Relaxed structures: F-43m GaP(110) on C2/m Al2O3(100)

3 cells of GaP(110) on 4 of Al2O3(100), with [001] along [001]; the film is strained by +3.2% and +0.7% in the plane and −1.1% along its normal. The learned potential PET-MAD placed the film on the substrate, for up to three pairs of terminations. DFT then relaxed up to 6 Å on each side of the interface, with the rest of the substrate held and the rest of the film rigid, and the same atoms of each slab alone.

The interface (64 Al, 30 Ga, 96 O and 30 P atoms), relaxed in r2SCAN+rVV10:
220
Lattice="0 5.6097 0 -11.6114 0 0 0 0 56" pbc="T T F"
O -10.16 1.139 7.433
O -7.257 1.139 7.433
O -4.354 1.139 7.433
O -1.451 1.139 7.433
O -10.161 4.311 7.457
O -7.258 4.311 7.457
O -4.355 4.311 7.457
O -1.452 4.311 7.457
Al -8.708 5.534 7.691
Al -5.805 5.534 7.691
Al -2.902 5.534 7.691
Al 0 5.534 7.691
Al -10.159 2.719 8.271
Al -7.256 2.719 8.271
Al -4.354 2.719 8.271
Al -1.451 2.719 8.271
O -8.708 2.703 9.286
O -5.805 2.703 9.286
O -2.902 2.703 9.286
O 0.001 2.703 9.286
O -8.708 5.559 9.51
O -5.805 5.559 9.51
O -2.902 5.559 9.51
O 0.001 5.559 9.51
Al -10.159 5.522 10.477
Al -7.256 5.522 10.477
Al -4.354 5.522 10.477
Al -1.451 5.522 10.477
Al -8.708 2.798 11.168
Al -5.805 2.798 11.168
Al -2.902 2.798 11.168
Al 0.001 2.798 11.168
O -10.159 3.965 11.26
O -7.256 3.965 11.26
O -4.354 3.965 11.26
O -1.451 3.965 11.26
O -10.159 1.454 11.366
O -7.256 1.454 11.366
O -4.353 1.454 11.366
O -1.451 1.454 11.366
O -8.709 2.636 13.114
O -5.806 2.636 13.114
O -2.903 2.636 13.114
O 0 2.636 13.114
O -8.709 0.106 13.242
O -5.806 0.106 13.242
O -2.903 0.106 13.242
O 0 0.106 13.242
Al -10.16 1.284 13.284
Al -7.257 1.284 13.284
Al -4.354 1.284 13.284
Al -1.451 1.284 13.284
Al -8.709 4.162 14.052
Al -5.806 4.162 14.052
Al -2.903 4.162 14.052
Al 0 4.162 14.052
O -10.16 4.113 15.033
O -7.257 4.113 15.033
O -4.354 4.113 15.033
O -1.451 4.113 15.033
O -10.16 1.406 15.142
O -7.257 1.406 15.142
O -4.354 1.406 15.142
O -1.451 1.406 15.142
Al -8.709 1.357 16.124
Al -5.806 1.357 16.124
Al -2.903 1.357 16.124
Al 0 1.357 16.124
Al -10.16 4.235 16.892
Al -7.257 4.235 16.892
Al -4.354 4.235 16.892
Al -1.451 4.235 16.892
O -8.709 5.413 16.934
O -5.806 5.413 16.934
O -2.903 5.413 16.934
O 0 5.413 16.934
O -8.709 2.883 17.062
O -5.806 2.883 17.062
O -2.903 2.883 17.062
O 0 2.883 17.062
O -10.16 4.061 18.816
O -7.257 4.061 18.816
O -4.354 4.061 18.816
O -1.451 4.061 18.816
O -10.16 1.531 18.944
O -7.257 1.531 18.944
O -4.354 1.531 18.944
O -1.451 1.531 18.944
Al -8.709 2.709 18.985
Al -5.806 2.709 18.985
Al -2.903 2.709 18.985
Al 0 2.709 18.985
Al -10.16 5.587 19.754
Al -7.257 5.587 19.754
Al -4.354 5.587 19.754
Al -1.451 5.587 19.754
O -8.709 5.538 20.735
O -5.806 5.538 20.735
O -2.903 5.538 20.735
O 0 5.538 20.735
O -8.709 2.831 20.844
O -5.806 2.831 20.844
O -2.903 2.831 20.844
O 0 2.831 20.844
Al -10.16 2.782 21.826
Al -7.257 2.782 21.826
Al -4.354 2.782 21.826
Al -1.451 2.782 21.826
Al -8.709 0.05 22.594
Al -5.806 0.05 22.594
Al -2.903 0.05 22.594
Al 0 0.05 22.594
O -10.16 1.228 22.636
O -7.257 1.228 22.636
O -4.354 1.228 22.636
O -1.451 1.228 22.636
O -10.16 4.308 22.764
O -7.257 4.308 22.764
O -4.354 4.308 22.764
O -1.451 4.308 22.764
O -8.695 5.486 24.521
O -5.805 5.491 24.537
O -2.915 5.486 24.521
O 0 5.48 24.508
O -8.695 2.968 24.633
O -2.916 2.968 24.634
O 0 2.973 24.614
O -5.805 2.963 24.656
Al -10.154 4.136 24.692
Al -7.251 4.14 24.713
Al -4.36 4.141 24.713
Al -1.457 4.136 24.692
Al -8.688 1.413 25.425
Al -2.923 1.414 25.426
Al 0 1.414 25.387
Al -5.805 1.413 25.467
O -10.16 1.377 26.356
O -7.258 1.383 26.44
O -4.352 1.383 26.441
O -1.451 1.377 26.357
O -10.152 4.236 26.556
O -7.25 4.235 26.603
O -4.36 4.235 26.604
O -1.458 4.236 26.556
Al 0.001 4.213 27.541
Al -8.718 4.219 27.581
Al -5.805 4.223 27.622
Al -2.892 4.219 27.582
Al -10.174 1.39 28.166
Al -1.435 1.39 28.168
Al -7.274 1.395 28.293
Al -4.337 1.395 28.295
O -11.61 0.167 28.385
O -8.742 0.17 28.44
O -2.868 0.171 28.442
O -11.61 2.633 28.353
O -8.753 2.645 28.42
O -2.857 2.645 28.421
O -5.806 0.175 28.494
O -5.806 2.656 28.49
P -7.727 1.738 31.186
P -3.905 1.738 31.185
P -0.011 1.731 31.221
Ga -9.676 2.898 31.702
Ga -5.816 2.921 31.7
Ga -1.957 2.898 31.703
Ga -7.74 0.441 33.16
Ga -3.891 0.44 33.16
Ga -0.01 0.437 33.183
P -9.678 4.673 33.211
P -5.816 4.672 33.223
P -1.953 4.673 33.211
P -7.751 1.831 35.105
P -3.879 1.83 35.105
P -0.009 1.833 35.118
Ga -9.684 3.228 35.124
Ga -5.815 3.224 35.128
Ga -1.947 3.228 35.125
Ga -7.75 0.43 37.016
Ga -3.88 0.43 37.016
Ga -0.009 0.43 37.016
P -9.686 4.649 37.016
P -5.815 4.649 37.016
P -1.945 4.649 37.016
P -7.751 1.844 38.917
P -3.88 1.844 38.917
P -0.01 1.844 38.917
Ga -9.686 3.235 38.917
Ga -5.815 3.235 38.917
Ga -1.945 3.235 38.917
Ga -7.75 0.43 40.818
Ga -3.88 0.43 40.818
Ga -0.009 0.43 40.818
P -9.686 4.649 40.818
P -5.815 4.649 40.818
P -1.945 4.649 40.818
P -7.751 1.844 42.719
P -3.88 1.844 42.719
P -0.01 1.844 42.719
Ga -9.686 3.235 42.719
Ga -5.815 3.235 42.719
Ga -1.945 3.235 42.719
Ga -7.748 0.418 44.597
Ga -3.878 0.418 44.597
Ga -0.008 0.418 44.597
P -9.686 4.628 44.629
P -5.815 4.628 44.629
P -1.945 4.628 44.629
P -7.752 1.853 46.509
P -3.881 1.853 46.509
P -0.011 1.853 46.509
Ga -9.685 3.234 46.58
Ga -5.815 3.234 46.58
Ga -1.944 3.234 46.58
Ga -7.756 0.052 47.99
Ga -3.886 0.052 47.99
Ga -0.015 0.052 47.99
P -9.692 4.52 48.581
P -5.822 4.52 48.581
P -1.951 4.52 48.581

The strained slab of F-43m GaP(110) alone (30 Ga and 30 P atoms), relaxed in r2SCAN+rVV10:
60
Lattice="0 5.6097 0 -11.6114 0 0 0 0 30.72" pbc="T T F"
P -7.757 1.721 6.647
P -3.886 1.72 6.644
P -0.017 1.721 6.646
Ga -9.693 2.862 7.238
Ga -5.821 2.862 7.238
Ga -1.953 2.862 7.24
Ga -7.751 0.434 8.649
Ga -3.881 0.435 8.647
Ga -0.01 0.435 8.649
P -9.689 4.663 8.72
P -5.817 4.662 8.72
P -1.947 4.663 8.72
P -7.752 1.829 10.601
P -3.881 1.829 10.601
P -0.012 1.83 10.601
Ga -9.685 3.228 10.632
Ga -5.814 3.227 10.631
Ga -1.944 3.228 10.632
Ga -7.752 0.436 12.51
Ga -3.881 0.436 12.51
Ga -0.011 0.436 12.51
P -9.687 4.654 12.51
P -5.816 4.654 12.51
P -1.946 4.654 12.51
P -7.752 1.85 14.411
P -3.881 1.85 14.411
P -0.011 1.85 14.411
Ga -9.687 3.24 14.411
Ga -5.816 3.24 14.411
Ga -1.946 3.24 14.411
Ga -7.752 0.436 16.312
Ga -3.881 0.436 16.312
Ga -0.011 0.436 16.312
P -9.687 4.654 16.312
P -5.816 4.654 16.312
P -1.946 4.654 16.312
P -7.752 1.85 18.214
P -3.881 1.85 18.214
P -0.011 1.85 18.214
Ga -9.687 3.24 18.214
Ga -5.816 3.24 18.214
Ga -1.946 3.24 18.214
Ga -7.75 0.423 20.092
Ga -3.879 0.423 20.092
Ga -0.009 0.423 20.092
P -9.687 4.633 20.123
P -5.816 4.633 20.123
P -1.946 4.633 20.123
P -7.753 1.858 22.004
P -3.882 1.858 22.004
P -0.012 1.858 22.004
Ga -9.686 3.239 22.075
Ga -5.816 3.239 22.075
Ga -1.945 3.239 22.075
Ga -7.758 0.057 23.485
Ga -3.887 0.057 23.485
Ga -0.017 0.057 23.485
P -9.693 4.525 24.076
P -5.823 4.525 24.076
P -1.952 4.525 24.076
